Relaxed structures from a DFT study of interstitial O near the interface of SiO2 on Si3N4

They can include metastable forms and reference structures, such as a clean host or a free molecule. Learned potentials proposed many of the starting structures, and made any amorphous part.

A periodic cell (H11N81O76Si97, charge -1, net moment 1 μB), relaxed in HSE06:
265
Lattice="11.3 0 0 0 11.3 0 0.0291 0.0511 25.4063" pbc="T T T"
O 6.32 10.118 0.118
Si 6.891 8.602 0.225
N 1.839 6.477 0.342
Si 3.244 9.703 0.308
O 10.54 10.564 0.314
O 9.031 5.902 0.354
N 10.744 7.858 0.416
Si 9.674 2.229 0.682
O 5.026 5.895 0.776
N 4.224 8.339 0.785
O 11.122 2.934 0.921
N 1.714 9.243 0.904
Si 1.194 2.012 1.048
Si 6.161 4.778 1.084
N 3.808 11.108 1.089
N 8.343 3.076 1.275
Si 3.514 3.836 1.341
Si 5.541 10.881 1.278
Si 10.042 6.615 1.402
N 6.31 1.009 1.6
O 2.588 2.544 1.663
N 5.126 3.491 1.711
N 9.305 0.848 1.804
N 6.66 7.928 1.797
Si 10.668 11.106 1.875
N 11.256 5.521 1.964
Si 1.577 6.141 1.97
Si 7.815 1.576 2.058
N 0.723 0.86 2.184
N 2.761 4.979 2.35
N 7.152 5.266 2.42
Si 5.065 8.371 2.35
Si 1.358 9.159 2.614
Si 5.553 2.125 2.708
Si 8.081 3.879 2.787
N 11.031 9.751 2.85
N 5.244 10.005 2.78
Si 7.433 6.912 2.945
N 9.187 7.115 2.88
Si 3.794 10.962 2.886
H 10.311 9.048 2.965
N 1.553 7.509 3.107
N 7.119 2.525 3.388
Si 11.046 4.635 3.413
H 3.708 6.777 3.409
N 4.348 1.196 3.574
N 4.431 7.437 3.646
N 2.433 10.139 3.562
N 0.918 3.418 3.703
N 9.552 3.896 3.684
Si 0.735 1.686 3.79
Si 2.438 4.223 3.857
H 9.77 1.919 4.093
N 10.488 1.277 4.388
Si 9.716 6.762 4.526
N 6.843 7.375 4.55
N 11.211 6.008 4.602
N 3.565 3.45 4.838
Si 1.438 6.844 4.761
N 1.962 1.113 4.851
N 2.459 5.555 4.855
Si 3.536 1.795 5.008
H 7.62 2.515 5.106
N 8.522 5.601 5.123
Si 5.25 7.182 5.136
Si 1.912 10.706 5.15
Si 9.204 4.106 5.412
Si 10.28 0.339 5.743
N 0.322 10.424 5.687
N 8.284 2.778 5.844
N 9.283 7.844 5.806
Si 7.816 6.891 5.894
N 4.922 5.668 5.976
Si 3.451 4.773 6.054
N 1.886 7.655 6.241
N 8.902 10.721 6.202
H 11.101 4.952 6.346
N 3.059 10.163 6.356
N 5.047 8.274 6.511
N 4.102 1.483 6.578
N 10.371 4.309 6.616
Si 3.353 8.514 6.82
Si 9.237 9.141 6.864
H 5.476 10.601 7.016
Si 4.158 11.198 7.243
N 10.67 0.878 7.29
Si 7.628 2.671 7.388
Si 5.843 5.331 7.39
N 7.031 6.637 7.371
Si 0.264 10.64 7.39
N 6.883 1.117 7.495
N 6.235 3.671 7.536
N 2.364 5.092 7.463
Si 7.881 10.999 7.614
N 7.631 9.252 7.661
Si 4.753 2.645 7.762
Si 1.889 6.721 7.767
Si 6.303 8.188 7.806
N 10.666 9.29 7.967
N 1.49 0.182 8.217
Si 10.393 3.821 8.224
N 0.704 3.105 8.343
N 3.186 7.678 8.354
N 5.834 1.362 8.46
Si 0.42 1.473 8.462
N 8.992 2.837 8.474
Si 2.152 3.935 8.71
N 4.965 5.548 8.839
N 0.622 6.928 8.951
N 3.907 10.945 8.986
N 3.502 2.903 9.059
N 8.661 11.299 9.115
Si 0.15 8.553 9.292
Si 4.321 6.991 9.445
N 5.614 8.149 9.445
Si 9.254 1.555 9.565
H 5.33 4.947 9.565
N 10.287 4.875 9.568
Si 2.324 10.991 9.586
Si 5.253 0.397 9.704
N 1.526 9.519 9.924
N 10.892 1.26 9.986
H 9.47 4.722 10.136
N 1.772 4.777 10.201
Si 0.313 5.712 10.203
N 6.368 10.611 10.316
Si 7.911 11.24 10.63
Si 3.402 2.22 10.682
N 2.09 1.05 10.783
O 4.742 1.342 10.91
N 10.761 8.579 10.873
Si 5.833 9.094 10.85
N 8.285 1.643 10.972
N 3.859 6.49 11.053
H 8.709 6.844 11.131
Si 0.424 0.863 11.409
Si 2.927 5.03 11.419
Si 0.991 9.173 11.495
N 11.165 6.191 11.85
Si 9.898 7.414 11.775
N 3.561 3.482 11.865
O 7.008 8.724 11.943
N 4.433 9.15 11.923
N 8.602 10.805 12.185
Si 3.695 7.639 12.322
N 0.716 10.634 12.303
N 1.958 8.03 12.423
Si 8.94 1.213 12.475
N 10.637 1.636 12.624
O 2.238 5.474 12.837
O 5.54 4.72 12.998
Si 1.105 6.615 12.961
Si 7.373 9.954 12.984
N 6.013 11.063 13.073
N 9.562 8.11 13.31
Si 4.537 10.229 13.313
Si 4.45 3.539 13.361
H 10.126 8.939 13.463
O 3.135 11.032 13.483
O 7.937 1.664 13.689
O 5.304 2.245 13.756
N 4.595 7.059 13.774
Si 1.562 10.72 13.775
Si 5.944 5.971 13.939
O 7.393 6.746 13.904
Si 6.423 1.142 14.001
Si 0.025 1.912 14.141
O 1.104 3.107 14.216
O 0.757 6.872 14.538
Si 8.36 7.935 14.508
O 0.858 0.6 14.591
N 7.531 9.441 14.633
O 3.518 3.779 14.713
O 1.344 9.439 14.713
N 4.793 9.556 14.912
O 10.197 2.191 15.243
Si 4.446 7.932 15.251
O 6.145 5.187 15.356
O 6.364 0.514 15.51
Si 2.151 3.299 15.452
Si 1.437 8.027 15.466
Si 6.248 10.177 15.627
O 2.967 7.668 15.817
O 9.047 7.746 15.96
O 2.341 1.874 16.261
O 5.531 7.411 16.366
O 1.428 4.357 16.495
Si 6.249 5.994 16.743
Si 10.196 1.971 16.832
O 10.389 5.755 16.863
O 0.764 8.209 16.916
O 8.713 1.502 17.185
Si 9.219 6.796 17.25
O 6.142 9.941 17.247
O 0.04 0.939 17.289
Si 1.645 0.876 17.381
Si 0.118 4.653 17.438
O 7.73 6.145 17.386
O 1.931 10.555 17.482
O 10.52 3.333 17.607
O 5.399 5.12 17.761
Si 1.192 9.234 18.109
O 4.653 2.763 18.361
Si 7.932 1.771 18.559
O 7.238 3.235 18.564
Si 5.814 10.743 18.619
O 6.796 0.687 18.737
O 2.238 1.535 18.741
Si 5.762 3.889 18.723
O 9.616 7.522 18.657
O 4.355 0.13 18.758
O 11.078 9.696 18.753
O 0.526 5.111 18.917
Si 3.806 1.612 19.124
O 2.083 8.391 19.199
Si 9.953 8.845 19.547
O 9.004 1.503 19.728
O 8.546 9.594 19.773
O 6.019 9.821 19.944
O 5.722 4.59 20.17
O 3.839 6.561 20.211
Si 0.727 4.966 20.508
Si 2.505 7.463 20.482
O 3.914 2.095 20.659
O 1.839 3.806 20.698
O 1.319 6.429 20.931
Si 7.358 9.832 20.862
Si 4.839 5.598 21.074
O 10.58 8.728 21.05
Si 8.956 0.975 21.254
O 10.656 4.531 21.305
Si 3.127 3.234 21.491
O 7.655 11.309 21.516
O 10.232 0.044 21.59
O 2.88 8.449 21.721
O 3.985 4.531 21.949
O 5.815 6.505 21.957
O 7.279 8.681 21.996
O 8.973 2.385 22.054
Si 10.835 9.944 22.126
O 1.115 10.245 22.343
Si 10.055 3.529 22.473
O 2.663 2.449 22.794
Si 6.83 7.37 22.863
O 11.305 2.667 22.995
Si 2.188 9.203 22.964
O 8.109 6.452 23.259
O 10.136 9.457 23.488
Si 1.425 2.929 23.682
O 9.351 4.309 23.702
O 1.472 4.606 23.748
O 1.281 8.151 23.799
O 3.701 6.517 23.991
O 3.218 9.826 24.059
Si 8.354 5.348 24.44
N 6.135 7.757 24.373
Si 2.561 5.491 24.586
H 9.582 1.801 24.714
O 1.537 1.867 24.894
O 6.949 4.746 25.016
Si 4.731 7.136 25.119
Si 9.982 9.254 25.081
O 3.366 4.227 25.194
O 8.462 8.872 25.331
Si 1.102 7.987 25.394

A periodic cell (H11N81O76Si97, charge -1, net moment 1 μB), relaxed in HSE06:
265
Lattice="11.3 0 0 0 11.3 0 0.0291 0.0511 25.4063" pbc="T T T"
O 6.33 10.148 0.125
Si 6.896 8.628 0.231
O 9.046 5.913 0.346
Si 3.249 9.742 0.313
O 10.541 10.582 0.323
N 1.854 6.498 0.355
N 10.757 7.876 0.42
Si 9.686 2.256 0.691
O 5.025 5.923 0.784
N 4.23 8.377 0.793
O 11.137 2.95 0.943
N 1.721 9.277 0.904
Si 1.205 2.024 1.062
Si 6.163 4.805 1.086
N 3.816 11.148 1.1
N 8.355 3.107 1.275
Si 3.525 3.845 1.332
Si 5.55 10.915 1.283
Si 10.051 6.629 1.397
N 6.313 1.041 1.61
O 2.607 2.55 1.67
N 5.133 3.518 1.722
N 9.31 0.875 1.808
N 6.659 7.959 1.806
Si 10.669 11.131 1.884
N 11.262 5.529 1.969
Si 1.581 6.153 1.978
Si 7.822 1.609 2.06
N 0.741 0.868 2.197
N 2.762 4.973 2.348
N 7.158 5.293 2.413
Si 5.07 8.417 2.359
Si 1.364 9.203 2.611
Si 5.567 2.157 2.725
Si 8.091 3.908 2.793
N 5.256 10.051 2.79
Si 7.434 6.934 2.945
N 9.191 7.144 2.864
N 11.036 9.778 2.857
Si 3.809 11.015 2.905
H 10.324 9.065 2.964
N 1.534 7.547 3.098
N 7.129 2.558 3.383
Si 11.046 4.628 3.414
H 3.664 6.873 3.433
N 4.358 1.258 3.629
N 2.455 10.168 3.565
N 0.922 3.409 3.71
N 9.562 3.887 3.692
N 4.427 7.491 3.657
Si 0.757 1.677 3.815
Si 2.427 4.212 3.849
H 9.794 1.927 4.145
N 10.507 1.26 4.396
Si 9.7 6.749 4.499
N 11.197 6.006 4.595
N 6.842 7.411 4.553
Si 1.386 6.895 4.74
N 2.414 5.612 4.761
N 1.997 1.126 4.893
N 3.497 3.496 4.972
N 8.472 5.607 5.031
Si 3.564 1.826 5.112
H 7.588 2.571 5.104
Si 5.254 7.232 5.138
Si 1.951 10.711 5.162
Si 9.16 4.138 5.419
Si 10.313 0.26 5.71
N 0.376 10.389 5.681
N 9.317 7.754 5.836
N 8.194 2.887 5.862
Si 7.814 6.875 5.885
Si 3.357 4.945 5.963
N 4.86 5.72 5.98
N 8.999 10.571 6.134
N 1.9 7.628 6.248
H 11.012 5.047 6.407
N 3.071 10.151 6.377
N 5.063 8.288 6.529
N 10.289 4.388 6.649
N 4.109 1.498 6.705
Si 3.368 8.5 6.835
Si 9.291 9.056 6.874
N 7.031 0.939 6.957
H 5.459 10.576 7.109
N 10.649 0.829 7.263
Si 4.149 11.172 7.287
Si 7.476 2.532 7.369
N 6.058 3.62 7.407
N 2.402 5.044 7.44
Si 5.808 5.306 7.367
N 7.016 6.583 7.351
Si 0.274 10.613 7.387
Si 7.938 10.945 7.5
N 7.675 9.186 7.637
Si 1.903 6.691 7.775
Si 6.328 8.16 7.815
Si 4.844 2.488 7.997
N 10.708 9.244 7.965
N 1.473 0.181 8.223
Si 10.295 3.8 8.223
N 0.64 3.096 8.312
Si 0.367 1.454 8.449
N 8.886 2.812 8.447
N 3.199 7.645 8.355
Si 2.104 3.888 8.704
N 4.958 5.518 8.834
N 5.964 1.589 8.859
N 0.629 6.881 8.946
N 3.915 11.008 9.02
N 3.467 2.893 9.084
N 8.585 11.297 9.059
Si 0.185 8.522 9.293
Si 9.176 1.545 9.539
Si 4.335 6.964 9.454
N 5.627 8.117 9.452
N 10.247 4.831 9.59
H 5.321 4.904 9.551
Si 2.315 11.008 9.595
Si 5.251 0.446 9.818
N 1.551 9.504 9.925
N 10.824 1.242 9.961
N 1.75 4.747 10.188
H 9.422 4.729 10.159
Si 0.283 5.671 10.204
N 6.333 10.59 10.364
Si 7.884 11.208 10.602
Si 3.35 2.198 10.728
N 2.012 1.066 10.774
N 10.775 8.556 10.859
Si 5.818 9.07 10.864
N 8.252 1.604 10.969
O 4.598 1.232 11.085
N 3.844 6.47 11.051
H 8.701 6.85 11.107
Si 0.363 0.854 11.391
Si 2.906 5.016 11.414
Si 0.993 9.165 11.493
N 11.145 6.172 11.844
Si 9.89 7.407 11.764
N 3.542 3.479 11.876
N 4.412 9.128 11.926
O 6.984 8.686 11.961
N 8.587 10.769 12.165
Si 3.68 7.619 12.327
N 0.685 10.624 12.292
N 1.944 8.015 12.426
Si 8.912 1.177 12.463
N 10.603 1.624 12.616
O 2.212 5.462 12.827
O 5.535 4.707 13.001
Si 1.082 6.604 12.959
Si 7.355 9.936 12.979
N 5.997 11.043 13.09
N 9.555 8.099 13.3
Si 4.516 10.216 13.312
Si 4.442 3.53 13.367
H 10.107 8.939 13.443
O 3.107 11.008 13.482
O 7.925 1.63 13.689
O 5.296 2.239 13.775
N 4.583 7.04 13.776
Si 1.53 10.71 13.767
Si 5.937 5.958 13.943
O 7.389 6.729 13.911
Si 6.407 1.125 14.008
Si 11.303 1.906 14.129
O 1.093 3.094 14.198
O 0.736 6.858 14.536
Si 8.354 7.925 14.503
O 0.83 0.592 14.583
N 7.521 9.428 14.632
O 3.503 3.776 14.713
O 1.304 9.43 14.707
N 4.776 9.543 14.912
O 10.189 2.201 15.242
Si 4.428 7.921 15.249
Si 2.133 3.291 15.441
O 6.133 5.178 15.363
O 6.35 0.501 15.52
Si 1.414 8.019 15.46
Si 6.235 10.164 15.623
O 2.945 7.661 15.804
O 9.049 7.74 15.954
O 2.327 1.867 16.25
O 5.51 7.402 16.369
O 1.409 4.348 16.483
Si 6.237 5.992 16.746
Si 10.188 1.972 16.829
O 10.376 5.749 16.869
O 0.755 8.203 16.919
O 8.704 1.504 17.18
Si 9.21 6.796 17.249
O 6.128 9.929 17.247
O 0.03 0.936 17.284
Si 1.636 0.873 17.375
Si 0.109 4.648 17.438
O 7.718 6.152 17.386
O 1.924 10.553 17.476
O 10.513 3.328 17.615
O 5.392 5.12 17.771
Si 1.187 9.231 18.106
O 4.647 2.766 18.371
Si 7.925 1.77 18.555
O 7.232 3.234 18.569
Si 5.806 10.741 18.615
O 6.792 0.683 18.73
O 2.231 1.535 18.734
Si 5.758 3.89 18.731
O 9.608 7.525 18.657
O 4.349 0.131 18.76
O 11.076 9.695 18.755
O 0.53 5.112 18.912
Si 3.797 1.612 19.125
O 2.084 8.396 19.199
Si 9.948 8.847 19.548
O 8.999 1.503 19.724
O 8.543 9.6 19.774
O 6.015 9.825 19.944
O 5.724 4.596 20.178
O 3.842 6.571 20.218
Si 0.727 4.974 20.503
Si 2.507 7.473 20.484
O 3.899 2.093 20.663
O 1.836 3.813 20.701
O 1.32 6.436 20.928
Si 7.354 9.841 20.86
Si 4.84 5.605 21.079
O 10.575 8.733 21.054
Si 8.955 0.98 21.251
O 10.655 4.54 21.302
Si 3.124 3.24 21.493
O 7.652 11.317 21.515
O 10.23 0.05 21.59
O 2.881 8.46 21.723
O 3.982 4.538 21.951
O 5.813 6.512 21.97
O 7.274 8.694 21.998
O 8.978 2.39 22.05
Si 10.835 9.95 22.127
O 1.115 10.254 22.343
Si 10.054 3.54 22.47
O 2.661 2.465 22.803
Si 6.827 7.385 22.868
O 11.306 2.688 23.005
Si 2.195 9.221 22.967
O 8.109 6.472 23.264
O 10.143 9.469 23.495
Si 1.425 2.949 23.691
O 9.342 4.32 23.693
O 1.473 4.626 23.763
O 1.297 8.167 23.808
O 3.705 6.543 23.999
O 3.221 9.856 24.061
Si 8.355 5.364 24.438
N 6.137 7.783 24.38
Si 2.569 5.512 24.591
H 9.605 1.829 24.722
O 1.54 1.887 24.905
O 6.947 4.77 25.017
Si 4.733 7.166 25.13
Si 9.989 9.271 25.088
O 3.38 4.242 25.188
O 8.469 8.887 25.343
Si 1.116 8.01 25.404

A periodic cell (H11N81O76Si97, charge -2), relaxed in HSE06:
265
Lattice="11.3 0 0 0 11.3 0 0.0291 0.0511 25.4063" pbc="T T T"
O 6.301 10.148 0.132
Si 6.864 8.629 0.25
N 1.795 6.483 0.338
Si 3.218 9.726 0.301
O 10.48 10.605 0.328
O 9.009 5.919 0.356
N 10.716 7.878 0.42
Si 9.629 2.268 0.7
O 4.998 5.92 0.781
N 4.19 8.368 0.812
N 1.67 9.276 0.85
O 11.078 2.973 0.924
Si 1.141 2.042 1.066
Si 6.132 4.802 1.088
N 3.778 11.149 1.062
N 8.297 3.117 1.284
Si 3.479 3.842 1.323
Si 5.505 10.917 1.278
Si 10.008 6.637 1.417
N 6.263 1.047 1.603
O 2.556 2.551 1.657
N 5.089 3.52 1.712
N 9.255 0.891 1.825
N 6.626 7.97 1.827
Si 10.611 11.149 1.893
N 11.21 5.535 1.987
Si 1.531 6.154 1.967
Si 7.765 1.618 2.067
N 0.657 0.908 2.211
N 2.71 4.971 2.322
N 7.117 5.296 2.422
Si 5.032 8.421 2.384
Si 1.302 9.206 2.558
Si 5.51 2.16 2.719
Si 8.043 3.91 2.808
N 10.979 9.779 2.835
N 5.194 10.065 2.784
N 9.151 7.142 2.888
Si 3.743 11.036 2.87
Si 7.397 6.934 2.966
H 10.262 9.071 2.951
N 1.49 7.56 3.064
N 7.068 2.562 3.387
Si 10.985 4.653 3.448
H 3.606 6.907 3.468
N 2.362 10.212 3.466
N 4.294 1.274 3.607
N 0.87 3.443 3.716
N 9.502 3.888 3.716
N 4.409 7.477 3.679
Si 0.693 1.711 3.842
Si 2.379 4.245 3.843
H 9.71 1.869 4.183
N 10.47 1.279 4.476
Si 9.665 6.775 4.545
N 11.167 6.034 4.617
N 6.811 7.38 4.571
N 2.43 5.674 4.714
Si 1.359 6.929 4.728
N 1.95 1.139 4.872
N 3.418 3.513 4.974
Si 3.511 1.849 5.113
H 7.467 2.544 5.129
N 8.467 5.61 5.095
Si 1.888 10.711 5.091
Si 5.233 7.177 5.167
Si 9.084 4.094 5.454
N 0.346 10.389 5.702
Si 10.316 0.309 5.833
N 9.247 7.828 5.837
N 8.093 2.825 5.885
Si 7.782 6.879 5.927
H 5.62 10.671 5.943
Si 3.307 4.969 5.959
N 4.871 5.633 6.007
N 3.105 10.114 6.132
N 1.846 7.69 6.216
N 8.921 10.713 6.249
H 10.932 5.013 6.417
N 5.044 8.25 6.537
N 4.176 1.464 6.638
N 10.236 4.323 6.655
Si 4.466 11.061 6.75
Si 3.35 8.526 6.795
Si 9.233 9.141 6.898
N 2.245 5.131 7.327
N 10.811 0.821 7.358
Si 7.47 2.476 7.436
Si 5.785 5.225 7.441
N 6.98 6.547 7.381
Si 0.354 10.598 7.431
N 6.746 0.962 7.569
N 7.601 9.198 7.644
Si 7.815 10.979 7.632
N 6.07 3.518 7.659
Si 1.813 6.746 7.728
Si 6.293 8.13 7.845
N 10.684 9.259 7.953
Si 4.771 2.374 8.096
Si 10.292 3.72 8.23
N 1.635 0.079 8.302
N 0.625 3.079 8.296
N 3.167 7.628 8.306
N 8.925 2.697 8.425
N 4.287 10.496 8.354
Si 0.566 1.415 8.582
Si 1.999 4.009 8.605
N 3.359 3.108 8.809
N 4.887 5.51 8.844
N 0.498 6.847 8.86
N 8.659 11.179 9.119
Si 2.72 10.46 9.238
Si 0.136 8.481 9.261
Si 4.296 6.968 9.448
Si 9.278 1.433 9.52
N 5.632 8.065 9.488
N 10.221 4.774 9.598
H 5.162 4.867 9.573
N 4.921 1.65 9.713
Si 4.957 11.29 9.733
N 1.627 9.264 9.769
N 10.893 1.174 9.975
N 1.757 4.854 10.118
H 9.457 4.571 10.224
Si 0.245 5.67 10.174
Si 3.421 2.37 10.409
N 6.315 10.544 10.377
O 3.58 10.87 10.572
Si 7.856 11.226 10.609
N 8.284 1.611 10.921
N 1.972 1.712 10.859
N 10.83 8.62 10.867
Si 5.912 8.979 10.915
N 3.867 6.487 11.05
H 8.755 6.929 11.096
Si 2.94 5.028 11.334
Si 0.555 1.034 11.367
Si 1.112 9.201 11.395
N 3.805 3.583 11.662
N 11.163 6.205 11.818
Si 9.942 7.472 11.765
O 7.139 8.668 11.959
N 4.588 8.988 12.053
N 0.927 10.713 12.141
N 8.627 10.793 12.147
Si 8.969 1.197 12.416
Si 3.733 7.563 12.372
N 2.008 8.027 12.404
N 10.639 1.642 12.591
O 2.231 5.431 12.764
Si 1.132 6.612 12.906
O 5.694 4.701 13.035
Si 7.448 9.939 12.979
N 6.06 11.016 13.07
Si 4.535 3.544 13.223
N 9.619 8.112 13.331
Si 4.61 10.155 13.335
H 10.22 8.907 13.522
O 3.236 10.984 13.529
O 7.96 1.65 13.641
O 5.325 2.199 13.604
Si 1.639 10.74 13.677
Si 6.452 1.128 13.947
N 4.596 6.959 13.859
Si 5.998 5.941 14.006
O 7.426 6.762 13.987
Si 0.042 1.907 14.084
O 1.074 3.144 14.214
O 0.932 0.62 14.501
O 0.813 6.869 14.499
Si 8.418 7.953 14.531
O 3.552 3.737 14.573
O 1.316 9.465 14.626
N 7.61 9.468 14.646
N 4.877 9.51 14.942
O 10.209 2.118 15.206
Si 4.479 7.906 15.294
Si 2.199 3.305 15.371
O 6.206 5.165 15.429
Si 1.45 8.069 15.403
O 6.376 0.536 15.48
Si 6.309 10.194 15.615
O 2.972 7.744 15.828
O 9.107 7.777 15.989
O 2.388 1.888 16.211
O 5.539 7.39 16.441
O 1.521 4.374 16.457
Si 10.241 1.96 16.791
Si 6.305 5.999 16.794
O 10.458 5.774 16.852
O 0.757 8.26 16.856
O 8.759 1.519 17.199
O 6.224 9.976 17.246
O 0.09 0.937 17.262
Si 1.697 0.889 17.329
Si 9.288 6.808 17.258
Si 0.196 4.653 17.382
O 7.797 6.163 17.416
O 10.587 3.338 17.524
O 1.978 10.566 17.461
O 5.475 5.141 17.843
Si 1.217 9.245 18.064
O 4.721 2.774 18.402
Si 7.991 1.783 18.575
O 7.306 3.252 18.627
Si 5.866 10.766 18.61
O 2.287 1.554 18.693
O 9.688 7.52 18.678
O 4.403 0.145 18.757
O 6.844 0.712 18.764
Si 5.826 3.896 18.782
O 11.12 9.709 18.757
O 0.573 5.077 18.886
Si 3.84 1.622 19.121
O 2.099 8.374 19.153
Si 10.002 8.854 19.555
O 9.068 1.495 19.736
O 8.584 9.585 19.791
O 6.056 9.832 19.932
O 5.755 4.58 20.24
O 3.841 6.547 20.21
Si 2.503 7.458 20.448
Si 0.726 4.959 20.48
O 3.897 2.089 20.669
O 1.823 3.794 20.712
O 1.314 6.427 20.897
Si 7.383 9.836 20.861
Si 4.833 5.597 21.096
O 10.619 8.75 21.066
Si 8.977 0.985 21.265
O 10.644 4.542 21.279
Si 3.113 3.228 21.501
O 7.679 11.313 21.516
O 10.252 0.067 21.628
O 2.861 8.449 21.691
O 3.963 4.532 21.959
O 5.78 6.529 21.988
O 7.267 8.698 22.006
O 8.958 2.403 22.051
Si 10.85 9.96 22.15
O 1.128 10.264 22.371
Si 10.037 3.556 22.46
O 2.644 2.453 22.811
Si 6.803 7.398 22.882
O 11.283 2.693 22.99
Si 2.19 9.19 22.954
O 8.083 6.481 23.272
O 10.136 9.471 23.505
Si 1.4 2.946 23.687
O 9.326 4.341 23.684
O 1.451 4.624 23.742
O 1.269 8.134 23.774
O 3.676 6.547 24.005
O 3.228 9.802 24.046
Si 8.33 5.37 24.443
N 6.107 7.789 24.393
Si 2.537 5.51 24.583
H 9.536 1.835 24.732
O 1.486 1.892 24.908
O 6.92 4.772 25.015
Si 4.701 7.168 25.14
Si 9.954 9.281 25.098
O 3.349 4.24 25.175
O 8.434 8.889 25.337
Si 1.07 7.995 25.372
